Crystal record: Zr4Ta2Si5 (C2/m)

Zr4Ta2Si5 was modelled from Zr4Ta2C5 (C2/m; itself a constructed crystal) by replacing C by Si.

Method
Our DFT code relaxed the cell in r2SCAN, with our DFT code's soft PAW datasets, plane waves to 500 eV, Gaussian smearing of 0.1 eV. A copy was also relaxed with the hybrid HSE06 (our DFT code), PBEsol (our DFT code) and the hybrid HSE03+SOC (our DFT code).

Computing times, on virtual CPUs of a shared AMD EPYC server
Method | k-points | One run
r2SCAN (our DFT code) | 7×7×6 | 2.5 min on 1 CPU
PBEsol (our DFT code) | 7×7×6 | 75 s on 1 CPU
SCAN (VASP) | 7×7×6 | not given
HSE06 (our DFT code) | 7×7×6 | 85 s on 8 CPUs
HSE03+SOC (our DFT code) | 7×7×6 | 7.9 min on 16 CPUs
One run is the wall time to compute the 11-atom cell from scratch, at fixed geometry with those k-points, plus any analysis of its bands, orbitals and charges, which differs between methods.

HSE06 tends to make a metal's bands too wide and its moments too large, so a GGA is often nearer to measurement. HSE03+SOC tends to make a metal's bands too wide and its moments too large, so a GGA is often nearer to measurement. HSE03 is the screened hybrid HSE with about the range that was first printed for it, which is shorter than HSE06's. The density of states is a broadened average over interpolated bands, and can be 20% or more from the value at the Fermi level itself.

Structure
The crystal is monoclinic (C2/m). Its primitive cell in extended XYZ format, in Å:
11
Lattice="3.2526 -5.5339 0.003 3.2526 5.5339 0.003 -2.3095 0 6.0395" pbc="T T T"
Si 0 0 0
Si 3.253 -1.798 0.003
Si 3.253 1.798 0.003
Si 2.098 -3.802 3.023
Si 2.098 3.802 3.023
Zr 1.051 1.896 1.552
Zr 3.145 -1.896 4.494
Zr 3.145 1.896 4.494
Zr 1.051 -1.896 1.552
Ta -0.252 0 4.676
Ta 4.447 0 1.37

Stability
At 0 K, PBEsol finds no imaginary vibration at the zone centre.

Properties
Property | r2SCAN | HSE06 | PBEsol | HSE03+SOC
Formation energy (eV/atom) | −0.425 | −0.458 | −0.422 | n/a
Volume per atom (Å³) | 19.77 | 19.55 | 19.14 | 19.58
Bulk modulus (GPa) | 102 | n/a | 107 | n/a
Density of states within 0.4 eV of E_F (states/eV per atom) | 0.43 | 0.36 | 0.45 | 0.37
Shear modulus (GPa) | 49 | n/a | 45 | n/a
Debye temperature from elasticity (K) | 334 | n/a | 320 | n/a

It has no band gap in r2SCAN, and the states at the Fermi level are mainly Zr d and Ta d. It has none in HSE06 or HSE03+SOC either.